Relaxed structures: amorphous SiO2/HfO2 with an oxide layer of 75% Dy and 25% Te

Each slab has the added oxide between SiO2 below and HfO2 above. Learned potentials melted, quenched and relaxed it. DFT then relaxed only its middle, for up to 12 steps.

A slab (Dy6Hf24O109Si24Te2), relaxed in r2SCAN:
165
Lattice="10.5 0 0 0 10.5 0 0 0 30" pbc="T T F"
O 3.696 0.195 5.481
O 1.957 2.213 5.519
O 0.95 10.071 5.568
O 6.264 9.827 5.681
Si 2.177 0.62 5.941
O 6.562 4.452 5.949
O 9.173 5.46 5.945
O 7.103 7.134 5.855
O 8.821 9.131 5.864
O 1.336 4.87 6.035
O 0.394 7.495 6.196
Si 5.102 0.3 6.338
O 3.919 3.954 6.294
Si 7.304 8.705 6.309
Si 2.313 3.588 6.385
Si 7.601 5.665 6.392
Si 10.387 9.056 6.352
O 5.554 1.892 6.457
Si 0.138 5.901 6.546
Si 5.445 3.518 6.752
O 2.238 0.575 7.55
O 4.855 10.169 7.822
O 2.057 3.175 7.933
O 6.982 8.707 7.923
O 10.259 9.547 7.895
O 7.612 5.646 8.014
O 0.058 5.784 8.16
O 5.776 3.847 8.341
Si 1.889 1.726 8.617
O 4.657 7.613 8.727
Si 5.565 8.991 8.688
O 0.335 1.472 9.014
Si 6.919 4.729 9.146
Si 10.296 10.442 9.223
O 9.062 7.786 9.645
O 8.682 10.444 9.577
Si 10.097 6.438 9.656
O 2.762 1.372 9.908
O 3.396 5.668 9.974
O 7.638 3.739 10.148
O 6.112 5.852 10.082
Si 4.669 6.604 10.054
Si 8.23 9.031 10.227
O 6.445 9.058 10.176
O 1.049 6.789 10.305
O 0.47 9.819 10.547
O 9.368 5.427 10.616
O 1.498 4.126 10.949
Si 2.044 5.626 10.916
O 4.632 10.442 10.977
Dy 9.912 3.388 11.165
O 4.526 7.73 11.246
Si 3.36 0.921 11.358
Si 5.289 9.094 11.504
O 8.317 9.201 11.819
O 2.425 10.268 12.146
Si 0.798 10.415 12.052
O 0.446 1.463 12.189
O 3.649 2.16 12.255
Dy 6.998 4.529 12.304
O 2.485 6.187 12.393
O 8.336 2.713 12.46
O 5.042 5.281 12.457
O 5.993 9.129 12.917
O 0.097 4.32 13.228
O 0.24 9.371 13.216
Si 7.523 9.57 13.197
Si 3.821 5.773 13.342
Dy 1.96 2.986 13.391
O 7.544 0.558 13.694
O 8.274 5.487 13.742
Si 7.835 2.165 13.886
O 10.425 6.968 14.032
O 6.451 2.986 14.085
O 3.272 4.548 14.245
Si 9.809 5.361 14.183
O 4.074 7.122 14.157
Dy 2.234 8.073 14.323
Si 9.854 8.454 14.297
O 8.256 8.618 14.27
O 8.919 2.3 15.048
O 2.805 2.025 15.055
Dy 4.673 3.226 15.39
O 10.384 8.945 15.75
O 10.162 4.976 15.753
O 3.017 9.383 15.77
O 1.927 6.982 16.154
O 0.37 1.085 16.419
O 5.26 4.976 16.616
Hf 9.83 3.052 16.66
Te 6.519 6.324 16.743
Dy 2.72 0.783 16.839
O 5.328 7.777 16.835
Te 9.665 10.267 17.024
O 4.5 2.111 17.206
Hf 3.414 8.038 17.278
O 1.172 3.696 17.407
O 8.214 3.635 17.49
Hf 1.039 5.773 17.493
O 10.089 6.643 18.397
O 2.705 6.519 18.511
O 3.182 9.535 18.455
O 0.159 9.806 18.46
O 6.806 6.443 18.562
O 9.917 2.071 18.763
O 6.539 1.446 18.996
O 2.775 1.474 19.03
Hf 4.729 2.576 19.155
Hf 1.383 2.946 19.393
Hf 7.983 2.947 19.387
O 6.124 3.946 19.708
O 3.262 3.932 19.755
O 0.908 4.831 19.78
O 8.368 9.774 20.161
O 8.538 4.644 20.282
Hf 2.857 5.812 20.431
Hf 6.634 5.788 20.439
Hf 9.918 6.189 20.364
Hf 3.177 10.401 20.408
Hf 6.615 0.111 20.535
Hf 10.112 0.262 20.453
O 4.977 9.498 20.491
O 1.306 9.801 20.733
O 4.725 6.506 20.815
O 4.662 1.546 20.893
O 8.279 1.706 20.98
O 0.936 1.911 20.977
O 1.249 6.962 20.988
O 8.17 7.053 20.963
O 2.972 0.481 22.585
O 6.477 0.481 22.585
O 9.975 0.481 22.587
O 2.98 5.732 22.585
O 6.481 5.731 22.582
O 9.977 5.73 22.584
O 2.981 3.009 22.785
O 6.482 3.01 22.782
O 9.98 3.009 22.784
O 2.979 8.26 22.78
O 6.478 8.259 22.777
O 9.98 8.259 22.78
Hf 1.229 1.897 23.071
Hf 4.732 1.899 23.07
Hf 8.23 1.897 23.072
Hf 1.23 7.148 23.067
Hf 4.729 7.147 23.065
Hf 8.229 7.147 23.065
Hf 2.981 4.483 24.172
Hf 6.482 4.486 24.17
Hf 9.98 4.483 24.172
Hf 2.978 9.735 24.17
Hf 6.478 9.732 24.169
Hf 9.977 9.733 24.17
O 1.226 0.529 24.544
O 4.726 0.53 24.542
O 8.227 0.53 24.546
O 1.23 5.778 24.54
O 4.732 5.779 24.539
O 8.229 5.782 24.543
O 1.229 3.337 24.599
O 4.733 3.339 24.596
O 8.23 3.34 24.596
O 1.228 8.588 24.592
O 4.729 8.587 24.593
O 8.226 8.589 24.589

A slab (Dy6Hf24O109Si24Te2), relaxed in r2SCAN:
165
Lattice="10.5 0 0 0 10.5 0 0 0 30" pbc="T T F"
O 8.274 3.358 5.493
O 6.327 1.685 5.574
O 5.627 4.313 5.809
O 10.084 5.055 5.902
O 4.597 10.316 5.934
O 1.891 0.118 6.033
Si 6.782 3.162 6.065
O 0.167 2.249 6.208
Si 9.652 3.538 6.349
O 9.786 10.264 6.334
O 1.067 7.062 6.355
O 9.02 7.674 6.375
O 7.184 9.766 6.437
Si 5.993 0.391 6.502
O 3.303 5.57 6.65
O 3.271 8.268 6.574
Si 0.534 0.724 6.737
Si 10.114 6.482 6.713
Si 3.222 9.884 6.655
Si 8.67 9.215 6.865
Si 4.653 4.762 7.074
Si 2.508 6.942 7.067
O 6.888 3.154 7.693
O 4.352 3.371 7.911
O 9.363 3.619 7.932
O 5.704 0.952 8.026
O 5.41 5.811 8.04
O 3.261 10.345 8.207
O 9.987 6.098 8.305
O 0.81 0.624 8.366
Si 5.638 2.513 8.499
O 8.748 9.251 8.487
O 2.224 7.022 8.659
Si 9.175 4.836 8.971
O 6.569 7.898 8.985
O 7.698 5.417 9.235
Si 6.348 6.304 9.24
Si 2.168 0.381 9.256
Si 7.784 8.799 9.692
O 2.653 1.665 10.039
Si 2.263 7.899 10.032
O 5.797 2.749 10.076
O 1.799 9.466 10.069
O 9.659 4.333 10.4
O 3.807 7.92 10.491
O 7.077 10.038 10.476
O 5.712 6.184 10.745
O 8.688 8.087 10.849
O 1.514 6.965 11.119
O 1.504 3.675 11.29
O 4.976 0.671 11.436
Si 5.272 2.269 11.529
Si 2.429 2.377 11.491
Si 4.802 7.27 11.541
Si 10.489 4.018 11.732
Si 6.131 10.095 11.786
O 3.875 2.966 11.929
O 5.608 8.565 12.121
Si 9.136 8.68 12.335
O 9.573 10.24 12.259
O 1.801 1.275 12.459
O 9.873 2.79 12.563
O 0.031 5.367 12.625
Si 0.896 6.729 12.587
O 6.334 2.659 12.694
O 4.233 6.525 12.858
O 10.482 7.984 12.909
O 6.681 0.02 13.223
Hf 0.017 1.081 13.322
O 8.067 8.297 13.437
Te 6.528 4.705 13.455
O 1.897 6.681 13.846
O 8.181 4.305 14.198
Si 3.426 6.863 14.28
Dy 6.251 8.687 14.517
O 6.393 6.35 14.595
Dy 6.628 1.623 14.742
O 8.895 1.171 14.761
O 3.862 8.346 14.767
O 0.974 2.542 14.895
O 5.702 3.875 14.979
O 0.916 0.028 15.166
O 3.775 5.812 15.461
Dy 9.479 3.273 15.602
Te 9.04 6.622 15.636
O 5.452 0.055 15.653
Si 1.403 1.394 15.944
O 10.169 5.251 16.131
O 7.733 8.761 16.216
Dy 9.458 10.076 16.191
Hf 5.554 5.65 16.312
O 10.246 7.856 16.595
O 2.848 1.302 16.661
O 7.576 2.54 16.678
Dy 3.968 9.479 16.691
O 5.382 7.556 16.882
O 7.641 6.166 16.96
O 0.18 1.624 17.118
O 5.519 4.339 18.101
Hf 7.037 8.066 18.07
Dy 3.846 2.606 18.261
O 1.845 9.077 18.297
O 5.624 9.562 18.32
O 9.213 9.563 18.337
O 9.174 4.074 18.433
Hf 7.278 3.01 18.528
O 1.887 3.579 18.567
Hf 0.125 7.963 18.592
Hf 0.102 2.623 18.927
O 8.789 7.137 19.144
O 5.843 1.795 19.183
O 3.479 0.879 19.41
O 8.659 1.739 19.366
O 0.586 6.246 19.538
O 3.559 6.179 19.508
O 6.269 6.913 19.531
O 0.553 1.024 20
Hf 2.127 4.998 20.022
Hf 5.318 5.353 19.993
Hf 9.126 5.368 19.977
Hf 2.093 10.103 19.995
Hf 5.363 10.481 19.996
Hf 9.118 10.465 20.087
O 7.294 4.285 20.342
O 3.808 3.798 20.51
O 0.222 9.032 20.491
O 7.28 9.612 20.45
O 0.185 3.934 20.57
O 3.815 9.186 20.596
O 2.026 5.149 22.166
O 5.527 5.153 22.167
O 9.018 5.154 22.168
O 2.025 10.398 22.161
O 5.526 10.402 22.163
O 9.017 10.402 22.163
O 2.029 2.623 22.357
O 5.53 2.625 22.363
O 9.028 2.626 22.36
O 2.028 7.872 22.359
O 5.528 7.874 22.363
O 9.027 7.875 22.361
Hf 0.279 3.738 22.649
Hf 3.779 3.738 22.648
Hf 0.279 8.986 22.645
Hf 3.78 8.987 22.646
Hf 7.277 8.992 22.648
Hf 7.278 3.743 22.651
Hf 2.029 1.151 23.744
Hf 5.529 1.152 23.748
Hf 9.027 1.153 23.747
Hf 2.028 6.401 23.749
Hf 5.529 6.402 23.752
Hf 9.027 6.403 23.752
O 0.277 5.107 24.12
O 3.778 5.107 24.122
O 7.276 5.109 24.13
O 0.276 10.357 24.114
O 3.777 10.356 24.117
O 7.276 10.358 24.124
O 0.28 2.298 24.173
O 3.778 2.297 24.174
O 7.279 2.3 24.175
O 0.279 7.549 24.174
O 3.777 7.549 24.176
O 7.279 7.551 24.177

A slab (Dy6Hf24O109Si24Te2), relaxed in r2SCAN:
165
Lattice="10.5 0 0 0 10.5 0 0 0 30" pbc="T T F"
O 10.432 10.447 5.334
O 2.629 0.649 5.435
O 0.204 5.222 5.432
O 7.85 9.579 5.457
O 0.784 2.546 5.612
O 2.8 4.302 5.552
O 8.093 5.905 5.623
O 5.471 4.987 5.664
O 6.049 7.687 5.816
O 9.876 7.841 5.786
O 5.212 10.276 5.831
Si 1.084 0.961 5.916
Si 1.238 4.073 6.013
Si 9.383 9.387 6.027
O 4.524 2.376 6.147
Si 6.55 6.152 6.13
Si 9.622 6.257 6.133
Si 4.257 4.004 6.247
Si 6.425 9.243 6.215
Si 4.026 0.804 6.303
O 1.032 0.646 7.503
O 1.184 4.244 7.625
O 9.28 9.691 7.632
O 6.723 6.075 7.725
O 3.598 0.367 7.837
O 4.113 4.438 7.804
O 9.85 6.064 7.751
O 6.734 9.429 7.817
Si 2.177 0.593 8.626
Si 0.467 5.274 8.645
Si 8.024 10.09 8.581
O 7.815 1.216 8.671
O 5.628 2.714 8.951
Si 4.681 3.992 9.227
Si 6.435 6.339 9.263
O 1.494 6.397 9.267
O 2.292 1.937 9.508
O 5.38 7.544 9.457
Si 6.895 2.025 9.712
O 1.884 9.947 9.714
O 5.661 5.066 9.844
O 10.316 4.514 9.889
O 7.824 9.544 10.101
O 7.921 3.038 10.446
O 3.545 3.919 10.372
O 7.622 6.441 10.398
Si 1.721 6.954 10.783
O 6.31 1.05 10.869
Si 2.617 2.701 10.882
O 3.276 7.339 11.05
Si 4.819 7.78 10.964
Si 1.292 9.805 11.249
O 0.87 8.229 11.252
O 5.285 9.28 11.31
Si 6.75 10.017 11.281
Si 0.307 4.43 11.439
O 0.051 0.222 11.621
O 1.254 3.151 11.582
O 1.196 5.751 11.762
Si 7.068 6.12 11.918
Si 8.052 3.454 12.006
O 5.611 6.83 12.048
O 3.46 1.992 12.07
O 6.808 4.512 12.193
O 9.469 4.172 12.294
O 2.527 10.061 12.316
O 7.482 9.884 12.684
O 8.114 6.583 13.037
O 7.747 2.287 13.058
Si 2.999 0.842 13.223
Dy 9.217 0.509 13.266
Dy 5.469 2.862 13.596
O 4.436 0.815 13.986
O 1.809 1.321 14.181
O 4.073 4.554 14.235
O 1.327 4.577 14.317
Te 2.675 5.833 14.327
Si 8.15 6.104 14.637
Te 5.984 8.284 14.765
O 7.088 4.929 14.876
O 9.946 10.466 15.144
O 9.601 5.841 15.21
O 7.6 7.484 15.387
O 4.853 6.995 15.506
O 5.559 2.746 15.664
Hf 0.896 0.923 15.973
O 0.187 2.802 16.046
O 6.208 9.611 16.04
Dy 5.34 4.887 16.228
O 2.315 5.918 16.22
Dy 4.826 0.79 16.272
Hf 0.358 4.691 16.251
O 2.665 10.343 16.372
O 9.322 4.803 17.832
O 6.435 1.013 17.928
O 9.239 1.007 17.885
O 3.948 4.46 18.015
O 6.633 4.841 17.988
O 3.833 8.108 18.018
O 1.356 1.185 18.112
Dy 7.934 2.795 18.076
O 1.371 4.513 18.115
O 9.2 7.889 18.052
Dy 7.885 9.752 18.116
O 3.888 1.339 18.165
O 6.61 7.861 18.23
O 1.383 8.109 18.159
Hf 2.688 6.435 18.363
Hf 2.636 9.787 18.376
Hf 7.977 6.364 18.565
Hf 2.73 2.893 18.68
Hf 10.393 1.047 19.582
Hf 5.212 8.114 19.597
Hf 10.475 8.094 19.62
Hf 5.363 1.178 19.709
O 9.37 2.856 19.738
Hf 5.375 4.563 19.747
Hf 10.468 4.557 19.692
O 4.167 6.324 19.738
O 4.147 9.905 19.736
O 6.557 2.87 19.769
O 9.364 9.796 19.843
O 1.438 6.302 20.003
O 1.36 2.841 20.143
O 9.375 6.285 20.053
O 1.386 9.868 20.081
O 6.635 9.956 20.102
O 4.038 2.911 20.165
O 6.764 6.212 20.231
O 5.464 8.11 21.645
O 0.209 1.034 21.791
O 0.286 4.609 21.762
O 5.465 4.731 21.78
O 0.245 8.038 21.801
O 5.566 1.136 21.92
O 2.831 4.639 21.922
O 2.754 8.101 21.863
O 2.771 0.983 22.008
Hf 1.931 2.847 22.15
O 8.026 4.34 22.212
Hf 1.724 6.302 22.169
Hf 1.642 9.798 22.233
Hf 6.758 9.796 22.156
Hf 6.967 6.166 22.339
O 8.002 8.192 22.383
O 8.077 0.708 22.808
Hf 6.878 2.645 23.298
Hf 4.241 8.074 23.277
Hf 9.605 4.526 23.396
Hf 4.36 4.775 23.431
Hf 9.663 7.867 23.434
Hf 4.293 0.888 23.53
Hf 9.838 1.188 23.529
O 3.517 2.852 23.6
O 0.601 2.851 23.675
O 0.411 6.278 23.738
O 5.589 6.604 23.713
O 5.536 9.611 23.726
O 3.097 6.392 23.767
O 2.986 9.735 23.839
O 8.471 6.218 23.857
O 0.009 9.762 23.882
O 8.688 2.798 24.238
O 6.049 4.131 24.218
O 5.819 1.578 24.538

A slab (Dy6Hf24O109Si24Te2), relaxed in r2SCAN:
165
Lattice="10.5 0 0 0 10.5 0 0 0 30" pbc="T T F"
O 8.019 7.15 5.442
O 6.321 9.27 5.548
O 5.318 6.712 5.694
O 4.869 4.063 5.835
O 8.17 0.663 5.898
Si 6.573 7.713 6.02
O 5.598 1.404 6.069
O 0.346 6.641 6.089
O 3.066 2.214 6.247
Si 6.651 0.181 6.334
O 2.818 5.676 6.341
Si 4.449 5.534 6.435
O 0.367 1.914 6.486
Si 9.285 6.987 6.481
Si 4.62 2.615 6.567
O 8.524 3.012 6.667
Si 9.27 1.555 6.763
O 1.88 10.378 6.813
Si 1.857 1.486 7.045
Si 1.638 6.504 7.091
O 9.398 8.479 7.133
O 8.886 5.684 7.363
O 2.342 7.92 7.411
O 6.735 7.722 7.64
Si 8.494 4.187 7.779
O 6.513 10.289 7.933
O 4.791 5.529 8.03
Si 1.972 9.331 8.046
O 9.37 0.597 8.086
O 4.869 2.918 8.169
Si 9.541 9.507 8.389
O 7.057 4.287 8.48
O 2.27 1.735 8.633
O 1.124 5.967 8.558
O 9.59 3.572 8.807
Si 5.484 4.293 8.824
Si 6.81 8.898 8.75
O 0.569 9.319 8.882
O 3.149 9.835 9.038
O 8.325 9.054 9.372
Si 2.958 0.789 9.727
O 5.814 8.502 9.95
Si 0.971 6.109 10.174
O 4.405 1.202 10.313
Si 9.546 3.9 10.436
O 5.45 4.216 10.431
O 10.018 5.471 10.559
O 1.139 7.62 10.797
O 1.903 0.714 10.932
O 2.145 5.257 10.926
O 8.038 3.619 10.973
O 0.061 3.045 11.361
O 3.595 8.392 11.414
Si 5.208 8.539 11.451
Si 6.533 3.686 11.55
Si 4.973 1.005 11.817
Si 2.114 8.118 12.023
O 5.631 10.023 12.026
O 6.031 2.209 12.088
O 5.726 7.303 12.366
Si 2.117 0.554 12.518
Si 2.462 5.333 12.529
O 6.537 4.768 12.746
O 3.671 1.027 12.815
O 4.035 5.182 12.774
O 1.733 9.488 12.83
Si 0.445 3.018 12.962
O 2.088 6.85 13.051
Si 5.442 5.894 13.181
O 1.155 1.571 13.292
O 1.587 4.192 13.271
O 9.714 3.214 13.919
O 5.535 6.183 14.745
O 4.022 9.755 14.988
Te 5.117 0.678 15.533
Te 8.619 6.41 15.631
O 8.659 8.344 15.573
Dy 8.992 2.739 15.891
O 7.833 4.472 16.046
Dy 5.241 8.004 15.993
O 6.413 9.854 15.996
O 3.645 4.399 16.253
O 10.416 10.354 16.353
Dy 1.66 4.486 16.74
Dy 5.686 4.654 16.679
O 10.227 6.24 16.694
O 3.27 7.838 16.663
Dy 2.042 9.736 16.672
O 3.775 1.007 16.842
O 7.572 1.363 16.794
O 7.08 6.747 16.843
Hf 8.609 9.904 16.824
O 0.369 2.72 16.853
O 5.491 3.084 18.38
O 5.489 8.344 18.435
O 8.791 8.445 18.393
O 1.527 8.464 18.465
O 1.909 0.553 18.564
O 8.879 3.041 18.585
O 2.088 3.13 18.59
O 1.69 5.748 18.574
O 5.417 5.745 18.583
O 8.989 0.496 18.663
Dy 3.518 7.151 18.739
O 5.466 0.588 18.791
Hf 0.22 1.971 18.775
Hf 3.732 1.809 18.911
Hf 7.185 1.823 18.898
O 8.805 5.879 18.871
Hf 0.022 7.041 18.906
Hf 7.092 7.09 18.964
Hf 5.396 4.441 20.186
Hf 8.89 4.391 20.194
Hf 1.971 4.461 20.211
Hf 5.365 9.646 20.153
Hf 1.777 9.715 20.165
Hf 8.884 9.698 20.225
O 0.198 3.318 20.293
O 3.559 8.663 20.267
O 3.754 3.262 20.384
O 7.116 3.305 20.371
O 0.025 8.489 20.418
O 7.141 8.556 20.401
O 0.167 0.594 20.588
O 3.583 0.623 20.584
O 7.236 0.606 20.609
O 0.181 5.83 20.618
O 3.603 5.783 20.609
O 7.024 5.844 20.646
O 1.88 4.686 22.293
O 5.376 4.688 22.296
O 8.885 4.69 22.296
O 1.876 9.937 22.288
O 5.385 9.938 22.289
O 8.88 9.94 22.288
O 1.884 1.965 22.476
O 5.379 1.966 22.482
O 8.882 1.965 22.482
O 1.881 7.212 22.486
O 5.38 7.214 22.484
O 8.879 7.214 22.484
Hf 0.132 0.846 22.769
Hf 3.63 0.848 22.767
Hf 7.13 0.849 22.77
Hf 0.13 6.096 22.778
Hf 3.63 6.095 22.779
Hf 7.129 6.098 22.776
Hf 1.883 3.43 23.874
Hf 5.38 3.431 23.877
Hf 8.883 3.431 23.875
Hf 1.88 8.681 23.873
Hf 5.381 8.682 23.872
Hf 8.88 8.685 23.873
O 7.131 4.724 24.247
O 0.129 9.975 24.244
O 3.628 9.972 24.235
O 7.132 9.977 24.244
O 0.134 2.281 24.295
O 3.63 2.278 24.302
O 7.13 2.284 24.298
O 0.135 4.724 24.253
O 3.626 4.721 24.252
O 0.128 7.534 24.301
O 3.633 7.532 24.304
O 7.129 7.535 24.302

A slab (Dy6Hf24O109Si24Te2), relaxed in r2SCAN:
165
Lattice="10.5 0 0 0 10.5 0 0 0 30" pbc="T T F"
O 5.676 0.878 5.419
O 5.989 3.707 5.551
O 4.788 8.552 5.635
O 7.83 5.786 5.827
O 5.156 6.067 6.182
Si 5.198 10.013 6.238
Si 5.959 2.256 6.301
Si 6.423 5.077 6.327
O -0.001 6.681 6.274
O 2.629 6.923 6.314
Si 4.192 7.309 6.541
O 2.158 2.069 6.696
O 1.403 4.589 6.691
Si 8.938 6.659 6.682
O 8.448 8.192 6.675
O 8.978 0.225 6.91
O 7.445 2.252 6.925
O 3.774 10.405 6.907
Si 1.363 6.176 7.014
O 10.113 2.678 7.217
O 6.44 9.789 7.26
O 4.737 2.256 7.402
Si 1.163 3.161 7.377
Si 3.377 1.341 7.491
Si 8.837 1.728 7.522
Si 8.029 9.513 7.467
O 6.666 4.734 7.921
O 4.245 7.67 8.139
O 8.926 6.031 8.192
O 1.363 6.406 8.642
O 6.693 7.176 8.762
O 1.645 3.34 8.933
Si 7.486 5.762 8.876
O 2.813 1.052 8.989
O 8.643 1.626 9.13
O 8.263 9.516 9.078
Si 5.213 7.354 9.379
Si 2.26 2.219 9.949
Si 8.439 0.3 10.057
O 4.795 6.126 10.348
Si 1.293 6.369 10.271
O 7.606 5.255 10.384
O 5.271 8.683 10.363
O 3.281 3.085 10.85
O 10.479 7.072 10.932
O 2.551 7.186 10.92
O 1.284 1.468 10.982
O 1.38 4.896 10.97
O 9.729 10.485 10.965
O 7.251 0.605 11.104
Si 3.841 6.516 11.636
O 7.092 7.494 11.783
Si 0.105 0.942 11.909
Si 2.473 4.08 11.874
Si 7.422 5.897 11.866
Si 5.786 8.441 11.889
O 9.773 2.211 12.517
O 3.508 5.187 12.473
Si 10.06 6.881 12.498
O 8.855 5.819 12.603
O 4.581 7.586 12.606
Si 6.799 0.639 12.668
O 6.325 5.173 12.749
O 6.091 9.678 12.865
O 5.832 1.846 12.99
O 1.908 3.199 13.055
O 0.493 0.034 13.228
O 9.551 8.301 13.165
O 0.707 6.33 13.482
O 8.094 0.749 13.732
Si 9.138 2.015 14.002
Dy 6.107 3.61 14.083
Si 10.331 9.328 14.129
O 8.297 3.251 14.65
Dy 2.163 2.724 15.021
O 1.045 8.629 14.951
O 10.365 1.933 15.125
O 4.203 3.644 15.354
Hf 0.768 6.359 15.445
Te 5.901 7.085 15.525
O 9.454 9.8 15.474
O 0.977 4.368 15.68
O 6.552 5.3 15.79
O 6.031 0.094 15.893
O 2.779 6.492 15.872
O 9.406 5.741 16.256
Hf 9.717 3.542 16.404
O 7.333 7.82 16.513
O 2.628 1.074 16.647
O 3.855 8.961 16.728
Hf 7.781 10.287 16.654
Dy 0.956 9.882 16.791
O 8.269 1.593 17.065
Hf 4.756 4.275 17.145
O 4.992 6.583 17.127
Hf 4.537 0.447 17.203
O 0.882 7.531 17.256
Te 3.094 7.403 17.513
O 5.279 2.37 17.551
Hf 7.931 5.999 17.714
O 0.39 3.032 17.963
O 8.554 4.078 17.989
O 3.22 4.374 18.374
O 9.862 9.641 18.45
O 6.526 10.164 18.44
O 6.291 4.677 18.467
O 2.088 9.05 18.626
Dy 7.23 2.512 18.835
Dy 2.195 2.401 18.875
O 3.786 0.727 19.105
O 9.347 6.38 19.052
Hf 0.295 7.771 19.213
O 6.864 7.091 19.337
O 8.966 1.784 19.919
Dy 9.914 4.247 19.864
O 1.395 6.298 19.857
Hf 6.462 8.916 19.979
O 1.248 0.883 20.105
Hf 9.857 0.145 20.293
Hf 2.962 5.194 20.329
Hf 2.77 9.993 20.276
Hf 6.101 5.35 20.388
O 4.449 6.464 20.353
O 1.432 3.678 20.648
O 4.67 3.887 20.739
O 7.838 4.067 20.656
O 4.602 9.127 20.728
O 8.253 9.227 20.742
O 0.909 8.949 20.807
O 2.866 5.065 22.401
O 6.364 5.068 22.4
O 9.857 5.069 22.401
O 2.865 10.315 22.401
O 6.365 10.319 22.402
O 9.857 10.32 22.403
O 2.87 2.539 22.593
O 6.37 2.542 22.598
O 9.869 2.544 22.598
O 2.87 7.79 22.594
O 6.37 7.793 22.599
O 9.868 7.794 22.598
Hf 1.119 3.656 22.885
Hf 4.619 3.657 22.885
Hf 8.118 3.659 22.888
Hf 1.12 8.906 22.886
Hf 4.621 8.907 22.886
Hf 8.118 8.909 22.89
Hf 2.87 1.07 23.985
Hf 6.369 1.071 23.988
Hf 9.868 1.073 23.987
Hf 2.87 6.319 23.983
Hf 6.37 6.32 23.987
Hf 9.868 6.323 23.986
O 1.122 2.218 24.411
O 4.617 2.219 24.412
O 8.12 2.222 24.413
O 1.116 5.027 24.353
O 4.619 5.026 24.356
O 8.114 5.029 24.36
O 1.122 7.468 24.411
O 4.619 7.468 24.412
O 8.121 7.471 24.414
O 1.116 10.277 24.355
O 4.62 10.277 24.358
O 8.115 10.28 24.362
